Relaxed surfaces of Ti4C3Mg (R-3m)

Miller indices refer to the conventional cell with roughly a = 3.1 Å, c = 36.9 Å. A slab's termination, or an adsorbate's site, needn't be the most stable one. Unless it was free, the lattice is the bulk crystal's, which may come from another functional.

A (0001) slab (3 C, 1 Mg and 4 Ti atoms), relaxed in r2SCAN with the first 3 atoms held:
8
Lattice="3.0886 0 0 -1.5443 2.6748 0 0 0 24.4741" pbc="T T F"
C 0 0 10.933
Ti 1.544 0.892 12.125
C 0 1.783 13.483
Ti 0 0 7.365
C 1.544 0.892 8.362
Ti 0 1.783 9.745
Ti 0 0 14.515
Mg 1.544 0.892 17.079
